Relaxed structures: MgLaPtGe2

In MgLaPtGe2, every La atom was replaced by Y, Nd or Gd. Each began in the structure of MgLaPtGe2, and the atoms and the lattice relaxed within its symmetry.

MgLaPtGe2 (I-4m2), relaxed in PBEsol (our DFT code):
{"group": "I-4m2", "cell": {"a": 4.211, "c": 11.044}, "sites": [["Ge", "4e", 0, 0, 0.3876], ["La", "2a", 0, 0, 0], ["Mg", "2d", 0, 0.5, 0.75], ["Pt", "2c", 0, 0.5, 0.25]]}

MgLaPtGe2 (I-4m2), relaxed in LDA+U (VASP):
{"group": "I-4m2", "cell": {"a": 4.18, "c": 10.95}, "sites": [["Ge", "4e", 0, 0, 0.3876], ["La", "2a", 0, 0, 0], ["Mg", "2d", 0, 0.5, 0.75], ["Pt", "2c", 0, 0.5, 0.25]]}

MgLaPtGe2 (I-4m2), relaxed in OFR2 (VASP):
{"group": "I-4m2", "cell": {"a": 4.212, "c": 11.032}, "sites": [["Ge", "4e", 0, 0, 0.3874], ["La", "2a", 0, 0, 0], ["Mg", "2d", 0, 0.5, 0.75], ["Pt", "2c", 0, 0.5, 0.25]]}

MgLaPtGe2 (I-4m2), relaxed in WC (SIESTA):
{"group": "I-4m2", "cell": {"a": 4.238, "c": 11.088}, "sites": [["Ge", "4e", 0, 0, 0.3876], ["La", "2a", 0, 0, 0], ["Mg", "2d", 0, 0.5, 0.75], ["Pt", "2c", 0, 0.5, 0.25]]}

MgYPtGe2 (I-4m2), relaxed in LDA+U (VASP):
{"group": "I-4m2", "cell": {"a": 4.027, "c": 11.017}, "sites": [["Ge", "4e", 0, 0, 0.392], ["Mg", "2d", 0, 0.5, 0.75], ["Pt", "2c", 0, 0.5, 0.25], ["Y", "2a", 0, 0, 0]]}

MgYPtGe2 (I-4m2), relaxed in r2SCAN (our DFT code):
{"group": "I-4m2", "cell": {"a": 4.095, "c": 11.127}, "sites": [["Ge", "4e", 0, 0, 0.3915], ["Mg", "2d", 0, 0.5, 0.75], ["Pt", "2c", 0, 0.5, 0.25], ["Y", "2a", 0, 0, 0]]}

MgYPtGe2 (I-4m2), relaxed in OFR2 (VASP):
{"group": "I-4m2", "cell": {"a": 4.066, "c": 11.084}, "sites": [["Ge", "4e", 0, 0, 0.3916], ["Mg", "2d", 0, 0.5, 0.75], ["Pt", "2c", 0, 0.5, 0.25], ["Y", "2a", 0, 0, 0]]}

MgYPtGe2 (I-4m2), relaxed in HSE06 (our DFT code):
{"group": "I-4m2", "cell": {"a": 4.099, "c": 11.081}, "sites": [["Ge", "4e", 0, 0, 0.3912], ["Mg", "2d", 0, 0.5, 0.75], ["Pt", "2c", 0, 0.5, 0.25], ["Y", "2a", 0, 0, 0]]}

MgYPtGe2 (I-4m2), relaxed in WC (SIESTA):
{"group": "I-4m2", "cell": {"a": 4.085, "c": 11.176}, "sites": [["Ge", "4e", 0, 0, 0.392], ["Mg", "2d", 0, 0.5, 0.75], ["Pt", "2c", 0, 0.5, 0.25], ["Y", "2a", 0, 0, 0]]}

MgNdPtGe2 (I-4m2), spin-polarized, relaxed in LDA+U (VASP):
{"group": "I-4m2", "cell": {"a": 4.136, "c": 10.995}, "sites": [["Ge", "4e", 0, 0, 0.3892], ["Mg", "2d", 0, 0.5, 0.75], ["Nd", "2a", 0, 0, 0], ["Pt", "2c", 0, 0.5, 0.25]]}

MgNdPtGe2 (I-4m2), spin-polarized, relaxed in r2SCAN (our DFT code):
{"group": "I-4m2", "cell": {"a": 4.19, "c": 11.091}, "sites": [["Ge", "4e", 0, 0, 0.3889], ["Mg", "2d", 0, 0.5, 0.75], ["Nd", "2a", 0, 0, 0], ["Pt", "2c", 0, 0.5, 0.25]]}

MgNdPtGe2 (I-4m2), spin-polarized, relaxed in HSE06 (our DFT code):
{"group": "I-4m2", "cell": {"a": 4.178, "c": 11.051}, "sites": [["Ge", "4e", 0, 0, 0.3891], ["Mg", "2d", 0, 0.5, 0.75], ["Nd", "2a", 0, 0, 0], ["Pt", "2c", 0, 0.5, 0.25]]}

MgGdPtGe2 (I-4m2), spin-polarized, relaxed in LDA+U (VASP):
{"group": "I-4m2", "cell": {"a": 4.054, "c": 10.996}, "sites": [["Gd", "2a", 0, 0, 0], ["Ge", "4e", 0, 0, 0.3913], ["Mg", "2d", 0, 0.5, 0.75], ["Pt", "2c", 0, 0.5, 0.25]]}

MgGdPtGe2 (I-4m2), spin-polarized, relaxed in r2SCAN (our DFT code):
{"group": "I-4m2", "cell": {"a": 4.121, "c": 11.106}, "sites": [["Gd", "2a", 0, 0, 0], ["Ge", "4e", 0, 0, 0.3908], ["Mg", "2d", 0, 0.5, 0.75], ["Pt", "2c", 0, 0.5, 0.25]]}

MgGdPtGe2 (I-4m2), spin-polarized, relaxed in HSE06 (our DFT code):
{"group": "I-4m2", "cell": {"a": 4.128, "c": 11.061}, "sites": [["Gd", "2a", 0, 0, 0], ["Ge", "4e", 0, 0, 0.3904], ["Mg", "2d", 0, 0.5, 0.75], ["Pt", "2c", 0, 0.5, 0.25]]}
